Relaxed point defects in IrGaB2O6 (R-3)

Each is one defect in a periodic cell, named by the atoms that it adds and removes. Nearby atoms may have rearranged, and its site needn't be the most stable one. Unless it was free, the lattice is the bulk crystal's, which may come from another functional.

Ga in place of one O atom (B22Ga12Ir11O65, charge -3), loosely relaxed in r2SCAN:
110
Lattice="-2.3184 -1.3385 9.5682 -9.2735 2.677 -4.7841 2.3184 -9.3696 -4.7841" pbc="T T T"
Ga -6.952 -4.08 -7.301
O -7.663 -5.72 -6.222
B -6.956 -6.824 -6.041
O -5.569 -6.782 -5.964
B -2.272 -6.676 -5.995
O -5.185 -3.933 -6.019
O -3.008 -7.814 -5.911
Ga -7.915 -3.144 -5.533
Ir -4.599 -5.366 -4.762
Ir -6.877 -1.318 -4.644
O 0.711 -6.96 -3.764
B -0.036 -8.082 -3.658
O -1.706 -5.254 -3.659
O -1.407 -7.994 -3.626
O -3.66 -3.961 -3.551
B -2.29 -4.017 -3.592
O -8.548 1.209 -3.55
B -4.668 -8.103 -3.542
O -3.974 -6.922 -3.531
O -6.238 -5.208 -3.518
O -6.063 -2.807 -3.476
O -3.918 -1.14 -3.52
B -9.257 0.027 -3.536
B -6.846 -3.957 -3.369
O -8.587 -1.148 -3.437
O -5.862 0.202 -3.291
O -8.104 -3.895 -2.973
Ga -2.431 -6.757 -2.476
Ga -6.976 -6.662 -2.41
Ga -4.575 -2.632 -2.369
Ga -9.248 -2.633 -2.331
Ga -6.924 1.378 -2.334
O -0.955 -4.084 -1.413
O -3.035 -8.237 -1.279
O -1.027 -6.542 -1.341
O -0.952 -1.351 -1.257
O -2.968 -0.081 -1.254
O -9.966 1.354 -1.258
O -5.391 -6.525 -1.227
B -9.245 -5.351 -1.224
O -3.314 -5.391 -1.23
B -4.671 -5.347 -1.215
B -0.398 -5.321 -1.218
O -5.28 -4.124 -1.208
O -3.042 -2.463 -1.231
O -5.565 -1.399 -1.178
B -2.321 -1.289 -1.239
O -7.577 -0.089 -1.166
O -7.885 -5.461 -1.106
B -6.932 -1.303 -1.134
O -7.699 -2.41 -1.016
Ir 0.028 -7.947 -0.222
Ir -4.627 -8.029 -0.008
Ir -6.946 -4.001 0.014
Ir -2.386 -3.986 0.009
Ir -9.269 -0.039 0.04
Ir -4.64 -0.015 -0.004
O 0.796 -9.498 1.142
O -8.61 -3.874 1.133
O -3.934 -1.567 1.137
O -1.715 0.064 1.126
O -6.271 -7.889 1.246
O -1.592 -7.813 1.176
O -8.295 -6.687 1.19
B -6.926 -6.693 1.2
O -3.668 -6.632 1.195
B -2.284 -6.646 1.194
O -6.207 -5.529 1.197
B -9.28 -2.697 1.249
B -4.681 -2.699 1.229
O -1.368 -2.632 1.2
O -6.321 0.068 1.234
O -1.607 -5.45 1.257
O -4.019 -3.897 1.292
O -6.049 -2.644 1.257
O -8.35 1.328 1.263
O -8.6 -1.504 1.356
Ga -2.226 -9.289 2.315
Ga -2.331 -1.375 2.345
Ga -4.634 -5.365 2.4
Ga -7.014 -1.406 2.458
O -3.399 -0.214 3.307
O -0.675 -9.215 3.471
O -3.219 -8.049 3.507
O -5.266 -6.82 3.536
B -4.709 -0.092 3.464
O -0.645 -6.833 3.582
O -3.04 -5.198 3.56
B -6.901 -4.063 3.606
O -0.951 -4.076 3.601
O -5.519 -4.048 3.587
B -2.325 -4.035 3.576
O -7.585 -2.875 3.611
O -2.965 -2.832 3.55
O -10.041 -1.185 3.62
O -5.474 -1.234 3.59
O -7.929 -0.073 3.618
B -9.305 -0.025 3.599
O -9.924 1.203 3.554
Ir -2.316 -6.712 4.759
Ir -4.615 -2.667 4.785
O -1.381 -5.349 6.046
O -3.876 -4.183 5.966
O -1.664 -2.533 6.014
B -2.265 -1.284 5.955
O -3.64 -1.245 5.963
O -6.104 -0.097 5.984
B -6.864 -1.245 6.107
Ga -2.313 -4.022 7.182
Ir -2.318 -1.34 9.537

Ga in place of one O atom (B22Ga12Ir11O65, charge +2, atomic moments summing to 0.9 μB), loosely relaxed in r2SCAN:
110
Lattice="-2.3184 -1.3385 9.5682 -9.2735 2.677 -4.7841 2.3184 -9.3696 -4.7841" pbc="T T T"
O -3.069 -7.865 -6
O -5.565 -6.686 -6.01
B -2.359 -6.69 -6.003
B -6.926 -6.68 -5.93
O -7.597 -5.469 -5.762
O -5.308 -3.823 -5.806
Ga -7.205 -3.574 -5.8
Ir -7.064 -1.413 -4.765
Ir -4.608 -5.369 -4.704
O 0.593 -6.911 -3.8
B -0.073 -8.104 -3.629
O -6.008 -7.979 -3.559
O -4.008 -1.23 -3.563
O -6.046 0.023 -3.576
O -8.556 1.165 -3.573
O 0.672 -9.242 -3.538
B -4.633 -8.045 -3.548
O -1.422 -8.038 -3.503
O -3.897 -6.886 -3.528
O -1.65 -5.23 -3.543
O -8.316 -4.001 -3.485
O -3.678 -3.98 -3.516
B -2.308 -4.015 -3.543
O -8.664 -1.212 -3.504
O -6.265 -5.235 -3.435
O -6.266 -2.848 -3.435
B -6.936 -4.049 -3.35
Ga -6.935 -6.742 -2.356
Ga -2.322 -6.693 -2.39
Ga -4.605 -2.662 -2.354
Ga -6.962 1.335 -2.388
O -0.933 -9.398 -1.173
O -2.948 -8.145 -1.212
O -5.339 -6.531 -1.195
O -7.907 -5.397 -1.249
B -4.595 -5.374 -1.204
O -3.215 -5.416 -1.203
O -5.219 -4.151 -1.21
O -0.643 -4.092 -1.209
O -7.689 -2.482 -1.217
O -3.05 -2.508 -1.19
O -5.589 -1.366 -1.228
O -0.964 -1.397 -1.239
B -6.962 -1.312 -1.218
B -2.335 -1.339 -1.207
O -7.62 -0.105 -1.223
O -2.985 -0.128 -1.203
O -9.986 1.543 -1.234
O -0.556 -6.475 -1.147
B -0.008 -5.245 -1.033
Ir -6.908 -3.988 -0.069
Ir -4.627 -8.047 0.005
Ir -2.329 -4.006 0.032
Ir -9.28 0.036 -0.001
Ir -4.667 -0.008 0.008
Ir -0.018 -8.061 0.106
O -8.592 -3.76 0.994
O -8.258 -6.741 1.084
O -6.254 -7.922 1.244
O -1.722 -7.914 1.247
B -6.876 -6.716 1.181
B -2.349 -6.692 1.238
O -3.72 -6.642 1.231
O -6.252 -5.501 1.237
O -1.604 -5.53 1.235
O -3.988 -3.877 1.231
B -4.637 -2.663 1.223
B -0.029 -2.662 1.247
B -9.299 -2.582 1.153
O -6.016 -2.63 1.205
O -3.922 -1.491 1.242
O -6.314 0.111 1.234
O 0.713 -9.562 1.263
O -1.399 -2.62 1.254
O -8.581 -1.437 1.252
Ga -9.293 -5.341 1.541
Ga -2.367 -9.393 2.388
Ga -4.648 -5.34 2.393
Ga -0.043 -5.332 2.439
Ga -6.943 -1.337 2.399
Ga -2.333 -1.321 2.421
O -0.719 -9.228 3.505
O -3.303 -8.067 3.541
B -0.013 -8.051 3.465
O -0.687 -6.846 3.503
O -3.07 -5.141 3.544
O -5.571 -4.015 3.539
O -5.314 -6.807 3.582
B -6.926 -3.976 3.631
B -2.34 -3.979 3.572
O -0.964 -4.045 3.596
O -7.666 -2.82 3.56
O -2.978 -2.768 3.576
O -10.013 -1.22 3.575
O -5.356 -1.163 3.568
B -9.261 -0.057 3.581
O -7.891 -0.073 3.574
B -4.629 0.007 3.586
O -9.922 1.154 3.555
Ir -2.375 -6.671 4.711
Ir -4.641 -2.663 4.797
O -1.388 -5.358 6.046
O -3.911 -4.183 6.015
O -1.67 -2.554 6.008
B -6.989 -1.36 5.994
B -2.338 -1.353 6.021
O -3.708 -1.306 6.028
O -6.26 -0.193 6.012
Ga -2.324 -3.986 7.149
Ir -2.316 -1.389 9.514

Ga in place of one O atom (B22Ga12Ir11O65, charge -2, atomic moments summing to 0.9 μB), loosely relaxed in r2SCAN:
110
Lattice="-2.3184 -1.3385 9.5682 -9.2735 2.677 -4.7841 2.3184 -9.3696 -4.7841" pbc="T T T"
Ga -6.918 -4.09 -7.551
Ga -7.776 -2.733 -6.093
B -6.981 -6.725 -5.962
O -5.596 -6.716 -5.996
B -2.33 -6.722 -6.042
O -3.114 -7.837 -5.879
O -7.649 -5.565 -5.945
O -5.231 -3.869 -5.926
Ir -4.596 -5.358 -4.758
Ir -6.865 -1.27 -4.678
O 0.695 -6.982 -3.828
B -0.038 -8.091 -3.661
O -1.409 -8.032 -3.551
O -1.671 -5.252 -3.555
O -6.276 -5.22 -3.553
O -8.3 -3.957 -3.622
B -6.92 -4.005 -3.567
O -3.659 -3.962 -3.556
B -2.283 -4.031 -3.55
B -4.65 -8.066 -3.544
O -3.956 -6.892 -3.504
O -6.194 -2.842 -3.498
O -8.612 -1.171 -3.517
O -3.958 -1.185 -3.519
B -9.281 0.018 -3.539
O -8.568 1.2 -3.535
O -5.906 0.171 -3.279
Ga -6.935 -6.679 -2.412
Ga -2.391 -6.727 -2.443
Ga -4.62 -2.665 -2.395
Ga -6.967 1.381 -2.328
O -3.023 -8.211 -1.266
O -7.881 -5.371 -1.294
O -5.254 -4.137 -1.258
O -0.919 -4.125 -1.267
O -7.686 -2.49 -1.27
O -5.38 -6.517 -1.211
B -4.644 -5.353 -1.227
O -3.288 -5.396 -1.222
B -0.387 -5.382 -1.192
O -3.08 -2.492 -1.202
O -5.594 -1.403 -1.19
O -0.972 -1.395 -1.213
B -6.96 -1.326 -1.225
B -2.346 -1.334 -1.207
O -7.618 -0.121 -1.196
O -2.976 -0.121 -1.219
O -9.988 1.446 -1.233
O -1.038 -6.582 -1.103
Ir -6.933 -3.978 -0.083
Ir -4.622 -8.028 -0.002
Ir -0.038 -8.037 -0.015
Ir -2.405 -3.992 0.04
Ir -9.273 -0.015 0.019
Ir -4.658 -0.013 0.007
O -8.604 -3.81 0.963
O -8.261 -6.692 1.091
O 0.763 -9.543 1.17
O -1.692 -7.878 1.191
B -6.886 -6.682 1.169
B -2.334 -6.667 1.215
O -3.704 -6.611 1.193
O -6.226 -5.488 1.199
O -6.036 -2.625 1.213
O -1.389 -2.637 1.244
O -3.924 -1.515 1.239
O -6.314 0.101 1.233
O -1.68 0.075 1.2
O -8.339 1.36 1.236
O -6.254 -7.884 1.25
O -1.625 -5.486 1.254
O -4.029 -3.874 1.305
B -4.668 -2.672 1.253
B -9.224 -2.625 1.252
O -8.499 -1.455 1.259
Ga -2.296 -9.365 2.352
Ga -4.64 -5.359 2.421
Ga -0.003 -5.34 2.361
Ga -6.947 -1.358 2.427
Ga -2.318 -1.342 2.404
O -3.329 -8.157 3.342
O -0.653 -6.839 3.43
O -0.668 -9.224 3.461
B 0.013 -8.023 3.467
O -3.054 -5.152 3.538
O -5.34 -1.21 3.546
O -5.281 -6.826 3.554
O -0.944 -4.077 3.602
B -6.897 -4.026 3.621
O -5.519 -4.028 3.575
B -2.32 -4.011 3.581
O -7.542 -2.802 3.601
O -2.948 -2.784 3.593
O -3.283 -0.051 3.568
B -9.257 0.024 3.608
O -7.883 -0.041 3.586
B -4.657 -0.023 3.559
O -9.903 1.241 3.554
O -9.998 -1.108 3.686
Ir -2.322 -6.694 4.72
Ir -4.611 -2.678 4.809
O -6.127 -0.173 5.9
O -3.877 -4.191 6.02
O -1.647 -2.551 6.049
O -3.658 -1.296 6.021
B -2.288 -1.339 6.005
B -6.908 -1.286 6.084
O -1.262 -5.311 6.374
Ga -2.312 -4.013 7.248
Ir -2.316 -1.358 9.525

Ga in place of one B atom (B21Ga12Ir11O66, charge -2), loosely relaxed in r2SCAN:
110
Lattice="-2.3184 -1.3385 9.5682 -9.2735 2.677 -4.7841 2.3184 -9.3696 -4.7841" pbc="T T T"
Ga -6.969 -3.823 -7.044
Ga -6.852 -6.573 -6.937
O -2.931 -7.896 -6.012
B -2.268 -6.699 -5.991
O -7.686 -5.222 -6.014
O -7.954 -2.592 -5.972
O -5.343 -6.884 -5.919
O -5.358 -3.728 -5.768
Ir -4.611 -5.373 -4.772
Ir -6.96 -1.306 -4.749
B -4.667 -8.043 -3.596
O -1.396 -7.959 -3.572
O -3.915 -6.893 -3.579
O 0.723 -6.846 -3.561
O -1.688 -5.241 -3.567
B -6.948 -4.029 -3.551
B -2.344 -4.03 -3.601
O -8.652 -1.277 -3.573
O 0.547 -9.258 -3.53
B -0.018 -8.007 -3.545
O -6.286 -5.23 -3.537
O -8.324 -3.991 -3.544
O -3.714 -3.967 -3.526
O -6.268 -2.827 -3.488
O -3.967 -1.217 -3.545
O -5.968 0.04 -3.533
O -8.498 1.057 -3.526
Ga -6.988 -6.726 -2.39
Ga -2.342 -6.692 -2.398
Ga -4.659 -2.698 -2.376
Ga -6.84 1.313 -2.35
O -1.068 -1.439 -1.628
O -5.375 -6.559 -1.251
O -0.717 -4.12 -1.264
B -2.354 -1.394 -1.345
O -0.959 -9.382 -1.243
O -2.982 -8.146 -1.229
O -0.743 -6.493 -1.226
O -7.9 -5.431 -1.171
B -4.669 -5.385 -1.221
O -3.297 -5.417 -1.233
B -0.055 -5.308 -1.209
O -5.315 -4.173 -1.21
O -7.709 -2.532 -1.187
O -3.126 -2.542 -1.195
B -6.968 -1.37 -1.203
O -5.59 -1.412 -1.199
O -7.6 -0.168 -1.247
O -2.991 -0.161 -1.238
Ir -9.299 0.019 -0.063
Ir -4.643 -8.031 0.003
Ir -0.005 -8.002 -0.008
Ir -6.949 -4.024 0.021
Ir -2.347 -4.034 -0.018
Ir -4.624 -0.02 0.01
Ir -0.033 -0.077 0.123
O -6.058 -5.496 1.145
O 0.719 -9.514 1.221
O -6.283 -7.873 1.235
O -3.68 -6.67 1.232
B -2.31 -6.725 1.235
O -1.592 -5.549 1.219
O -3.98 -3.886 1.233
B -4.653 -2.691 1.229
O -1.39 -2.663 1.159
B -0.016 -2.733 1.211
B -9.262 -2.619 1.218
O -6.024 -2.64 1.238
O -8.548 -1.457 1.233
O -6.314 0.121 1.216
O -8.356 1.356 1.228
O -1.662 -7.929 1.269
O -8.617 -3.828 1.259
O -3.942 -1.523 1.251
B -6.843 -6.613 1.377
O -8.074 -6.384 1.801
Ga -2.273 -9.413 2.418
Ga -4.602 -5.351 2.401
Ga -0.008 -5.398 2.401
Ga -2.373 -1.398 2.405
Ga -6.964 -1.309 2.402
O -3.019 -5.223 3.523
O -0.956 -4.069 3.527
B -2.325 -4.041 3.543
O -3.019 -2.86 3.538
O -0.84 -1.288 3.454
O -10.007 -1.18 3.549
O -0.729 -9.25 3.612
O -3.217 -8.072 3.569
B -0.005 -8.091 3.628
O -0.639 -6.857 3.596
O -5.256 -6.833 3.566
O -5.556 -4.042 3.553
O -7.586 -2.747 3.595
O -5.366 -1.149 3.563
B -9.305 0.008 3.576
O -7.921 -0.035 3.578
B -4.639 0.02 3.567
O -9.964 1.196 3.582
B -6.926 -3.962 3.657
Ir -2.309 -6.703 4.79
Ir -4.64 -2.676 4.771
O -3.91 -4.241 5.865
O -1.67 -2.531 5.934
B -2.315 -1.317 5.949
O -3.687 -1.246 5.911
O -1.366 -5.292 5.993
B -6.915 -1.337 6.014
O -6.206 -0.166 6.012
Ga -2.328 -4.016 7.105

Ga in place of one B atom (B21Ga12Ir11O66, charge -1, atomic moments summing to 1 μB), loosely relaxed in r2SCAN:
110
Lattice="-2.3184 -1.3385 9.5682 -9.2735 2.677 -4.7841 2.3184 -9.3696 -4.7841" pbc="T T T"
Ga -6.969 -3.864 -7.077
Ga -6.921 -6.655 -6.715
O -2.92 -7.903 -6.006
B -2.26 -6.702 -5.988
O -7.667 -5.202 -5.952
O -7.939 -2.597 -5.99
O -5.314 -6.879 -5.913
O -5.343 -3.799 -5.908
Ir -4.599 -5.371 -4.77
Ir -6.962 -1.298 -4.764
B -4.643 -8.051 -3.595
O -1.334 -7.993 -3.563
O -3.899 -6.89 -3.57
O 0.752 -6.841 -3.568
O -1.675 -5.238 -3.566
O -8.325 -3.963 -3.554
B -6.947 -4.016 -3.574
B -2.332 -4.026 -3.581
O -8.642 -1.184 -3.563
B 0.041 -8.012 -3.518
O -6.283 -5.218 -3.549
O -3.703 -3.962 -3.535
O -6.246 -2.828 -3.54
O -3.972 -1.205 -3.533
O -5.983 0.044 -3.538
O 0.718 -9.224 -3.415
O -8.571 1.211 -3.43
Ga -6.962 -6.702 -2.436
Ga -2.324 -6.696 -2.399
Ga -4.656 -2.69 -2.385
Ga -6.827 1.3 -2.336
O -1.012 -1.447 -1.453
B -2.337 -1.383 -1.296
O -0.961 -9.386 -1.232
O -2.984 -8.148 -1.233
O -5.375 -6.538 -1.24
O -0.736 -6.489 -1.229
O -7.899 -5.417 -1.198
B -4.657 -5.37 -1.224
O -3.284 -5.407 -1.233
B -0.039 -5.306 -1.213
O -5.312 -4.161 -1.217
O -0.702 -4.116 -1.249
O -7.685 -2.532 -1.213
O -3.107 -2.529 -1.212
B -6.956 -1.364 -1.201
O -5.579 -1.398 -1.202
O -7.603 -0.166 -1.228
O -2.954 -0.145 -1.212
Ir -4.647 -8.024 -0.006
Ir -0.021 -7.989 0.004
Ir -6.963 -4.03 0.014
Ir -2.343 -4.021 -0.019
Ir -9.299 -0.017 -0.023
Ir -4.602 -0.02 0.013
O 0.721 -9.516 1.2
O -6.301 -7.904 1.218
O -1.695 -7.908 1.24
B -2.331 -6.698 1.224
O -3.705 -6.646 1.22
O -6.214 -5.524 1.236
O -1.601 -5.527 1.216
O -8.617 -3.866 1.249
O -4.001 -3.907 1.218
O -6.025 -2.65 1.236
B -4.656 -2.704 1.222
B -0.025 -2.651 1.241
B -9.259 -2.65 1.228
O -1.394 -2.619 1.161
O -8.533 -1.493 1.249
O -3.934 -1.534 1.244
O -6.293 0.113 1.217
O -8.332 1.35 1.217
B -6.939 -6.691 1.349
O -8.281 -6.632 1.612
Ga -2.298 -9.389 2.385
Ga -4.636 -5.363 2.398
Ga -0.005 -5.358 2.387
Ga -2.406 -1.418 2.42
Ga -6.948 -1.329 2.403
O -0.72 -9.202 3.506
O -3.04 -5.231 3.535
O -0.968 -4.073 3.539
O -3.042 -2.877 3.538
O -0.913 -1.341 3.549
B -9.277 0.013 3.542
O -9.924 1.211 3.485
O -3.212 -8.066 3.564
B 0 -8.042 3.558
O -5.258 -6.844 3.566
O -0.639 -6.819 3.568
O -5.565 -4.052 3.563
B -2.341 -4.054 3.552
B -6.937 -3.993 3.615
O -7.595 -2.78 3.59
O -10.011 -1.152 3.575
O -5.364 -1.159 3.567
O -7.9 -0.044 3.568
B -4.644 0.016 3.57
Ir -2.302 -6.696 4.786
Ir -4.646 -2.684 4.786
O -3.909 -4.219 5.929
O -1.361 -5.298 6.001
O -1.681 -2.543 5.957
B -6.928 -1.333 6.01
O -3.69 -1.271 5.951
B -2.314 -1.32 5.955
O -6.219 -0.161 6.002
Ga -2.324 -4.013 7.128
Ir -2.312 -1.335 9.515

Ir in place of one O atom (B22Ga11Ir12O65, charge +1, atomic moments summing to 1.9 μB), loosely relaxed in r2SCAN:
110
Lattice="-2.3184 -1.3385 9.5682 -9.2735 2.677 -4.7841 2.3184 -9.3696 -4.7841" pbc="T T T"
O -3.05 -7.846 -5.974
B -6.958 -6.714 -5.978
O -5.591 -6.696 -6.005
B -2.333 -6.679 -5.996
O -7.687 -5.549 -5.935
O -5.294 -3.816 -5.856
Ir -7.571 -3.416 -5.645
Ir -6.929 -1.354 -4.76
Ir -4.615 -5.352 -4.739
O 0.646 -6.923 -3.782
O 0.66 -9.262 -3.561
B -4.646 -8.056 -3.559
B -0.052 -8.093 -3.634
O -1.675 -5.242 -3.582
B -2.31 -4.021 -3.561
O -8.602 -1.207 -3.551
B -9.266 0.004 -3.567
O -8.539 1.17 -3.574
O -1.41 -8.032 -3.539
O -3.929 -6.889 -3.547
O -6.275 -5.225 -3.498
O -3.681 -3.966 -3.539
O -3.975 -1.195 -3.533
O -5.978 0.097 -3.463
O -8.332 -4.014 -3.413
B -6.924 -4.019 -3.444
O -6.231 -2.809 -3.401
Ga -6.936 -6.716 -2.369
Ga -2.383 -6.719 -2.42
Ga -4.598 -2.656 -2.351
Ga -6.953 1.365 -2.36
O -0.692 -4.19 -1.251
O -9.985 1.482 -1.253
O -0.951 -9.408 -1.185
O -3.007 -8.187 -1.231
O -0.912 -6.597 -1.184
O -5.362 -6.53 -1.202
O -7.893 -5.396 -1.233
B -4.625 -5.364 -1.211
O -3.259 -5.406 -1.224
O -5.245 -4.144 -1.22
O -7.693 -2.47 -1.204
O -3.037 -2.507 -1.201
O -5.585 -1.373 -1.204
O -0.939 -1.411 -1.222
B -6.956 -1.309 -1.209
B -2.312 -1.343 -1.205
O -7.615 -0.101 -1.215
O -2.959 -0.128 -1.203
B -0.158 -5.442 -1.145
Ir -6.913 -3.982 -0.06
Ir -0.057 -8.067 0.05
Ir -4.633 -8.037 0.016
Ir -2.326 -4.02 0.008
Ir -9.278 0.016 0.007
Ir -4.649 -0.008 0.004
O -8.588 -3.77 1.024
O -8.289 -6.685 1.132
O 0.742 -9.554 1.218
O -1.697 -7.897 1.239
B -6.906 -6.684 1.198
B -2.334 -6.677 1.228
O -3.704 -6.634 1.227
O -6.241 -5.489 1.227
O -1.593 -5.517 1.236
O -3.978 -3.876 1.237
B -4.633 -2.67 1.225
B -9.283 -2.594 1.167
O -6.009 -2.628 1.21
O -1.367 -2.649 1.229
O -3.912 -1.499 1.237
O -6.312 0.108 1.224
O -8.337 1.373 1.235
O -6.278 -7.89 1.252
O -8.567 -1.441 1.274
Ga -9.282 -5.289 1.786
Ga -2.321 -9.375 2.406
Ga -4.638 -5.337 2.395
Ga -0.024 -5.322 2.429
Ga -6.934 -1.343 2.402
Ga -2.316 -1.347 2.393
O -0.695 -9.222 3.505
O -3.276 -8.062 3.545
B 0.004 -8.037 3.504
O -0.67 -6.836 3.524
O -5.535 -4.022 3.55
O -5.298 -6.803 3.565
O -3.051 -5.152 3.551
B -6.902 -3.999 3.628
B -2.327 -3.99 3.571
O -0.951 -4.044 3.578
O -7.578 -2.793 3.586
O -2.968 -2.778 3.574
O -9.981 -1.219 3.596
O -5.347 -1.189 3.567
O -7.885 -0.064 3.587
B -9.254 -0.035 3.58
B -4.654 -0.007 3.581
O -9.917 1.169 3.556
Ir -2.351 -6.679 4.729
Ir -4.623 -2.668 4.808
O -1.376 -5.329 6.018
O -3.904 -4.19 6.022
O -1.66 -2.563 6.035
B -2.312 -1.355 6.023
O -3.682 -1.299 6.035
O -6.193 -0.156 6.017
B -6.935 -1.311 6.056
Ga -2.325 -4.05 7.181
Ir -2.31 -1.374 9.532

Ir in place of one O atom (B22Ga11Ir12O65, charge -1), loosely relaxed in r2SCAN:
110
Lattice="-2.3184 -1.3385 9.5682 -9.2735 2.677 -4.7841 2.3184 -9.3696 -4.7841" pbc="T T T"
B -6.992 -6.698 -5.964
O -5.611 -6.678 -6.011
B -2.337 -6.661 -5.991
O -3.063 -7.815 -5.936
O -7.726 -5.57 -5.919
O -5.265 -3.794 -5.824
Ir -7.481 -3.351 -5.711
Ir -4.614 -5.347 -4.739
Ir -6.888 -1.265 -4.736
O 0.638 -6.947 -3.861
B -0.059 -8.097 -3.657
O 0.651 -9.268 -3.58
O -1.679 -5.244 -3.597
B -6.971 -4.002 -3.627
B -2.308 -4.021 -3.562
B -9.271 0.017 -3.566
O -8.555 1.197 -3.577
B -4.645 -8.055 -3.549
O -1.416 -8.033 -3.542
O -3.928 -6.892 -3.522
O -6.284 -5.222 -3.537
O -3.677 -3.962 -3.545
O -8.601 -1.172 -3.53
O -3.979 -1.17 -3.524
O -8.372 -4.039 -3.406
O -6.247 -2.806 -3.416
O -5.955 0.173 -3.354
Ga -6.942 -6.672 -2.403
Ga -2.358 -6.718 -2.401
Ga -4.641 -2.657 -2.39
Ga -9.27 -2.644 -2.407
Ga -6.976 1.398 -2.346
O -0.682 -4.233 -1.255
O -9.987 1.466 -1.252
O -3.016 -8.2 -1.236
O -5.371 -6.516 -1.209
B -0.083 -5.505 -1.154
O -7.899 -5.382 -1.24
B -4.628 -5.355 -1.225
O -3.263 -5.402 -1.238
O -5.239 -4.137 -1.229
O -7.698 -2.454 -1.214
O -3.053 -2.503 -1.228
O -5.592 -1.372 -1.198
O -0.955 -1.414 -1.23
B -6.961 -1.296 -1.219
B -2.326 -1.342 -1.223
O -7.615 -0.086 -1.199
O -2.965 -0.119 -1.211
O -0.937 -6.611 -1.146
Ir -6.917 -3.97 -0.083
Ir -4.636 -8.023 0.01
Ir -2.321 -4.017 -0.013
Ir -9.284 0.008 0.013
Ir -4.655 -0.003 0.001
Ir -0.087 -8.087 0.06
O -8.604 -3.781 0.959
O -8.291 -6.674 1.087
O 0.741 -9.575 1.226
B -6.915 -6.665 1.178
B -2.345 -6.66 1.227
O -3.719 -6.609 1.218
O -6.252 -5.469 1.218
O -1.612 -5.497 1.238
O -3.981 -3.867 1.226
B -4.639 -2.665 1.21
B -9.283 -2.611 1.157
O -6.012 -2.621 1.194
O -1.377 -2.636 1.216
O -3.915 -1.497 1.223
O -6.314 0.104 1.227
O -8.334 1.372 1.232
O -6.278 -7.863 1.252
O -1.728 -7.881 1.256
O -8.566 -1.455 1.273
Ga -9.314 -5.3 1.769
Ga -2.316 -9.359 2.392
Ga -4.647 -5.319 2.387
Ga -6.948 -1.348 2.41
Ga -2.315 -1.339 2.395
O -0.691 -9.21 3.475
O -3.283 -8.057 3.534
B 0.001 -8.017 3.479
O -0.681 -6.823 3.503
O -3.056 -5.141 3.546
O -5.52 -4.007 3.54
O -9.914 1.216 3.546
O -5.293 -6.784 3.555
B -6.896 -3.975 3.633
B -2.321 -3.987 3.564
O -0.949 -4.044 3.565
O -7.547 -2.764 3.579
O -2.97 -2.778 3.571
O -9.991 -1.162 3.559
O -5.358 -1.196 3.566
O -3.285 -0.06 3.573
B -9.268 0.001 3.561
O -7.893 -0.038 3.579
B -4.658 -0.02 3.572
Ir -2.355 -6.676 4.708
Ir -4.624 -2.665 4.813
O -1.379 -5.326 5.986
O -3.898 -4.194 6.024
O -1.672 -2.582 6.032
B -2.309 -1.369 6.031
O -3.682 -1.304 6.043
O -6.172 -0.136 6.001
B -6.939 -1.278 6.087
Ga -2.311 -4.093 7.212
Ir -2.318 -1.363 9.509
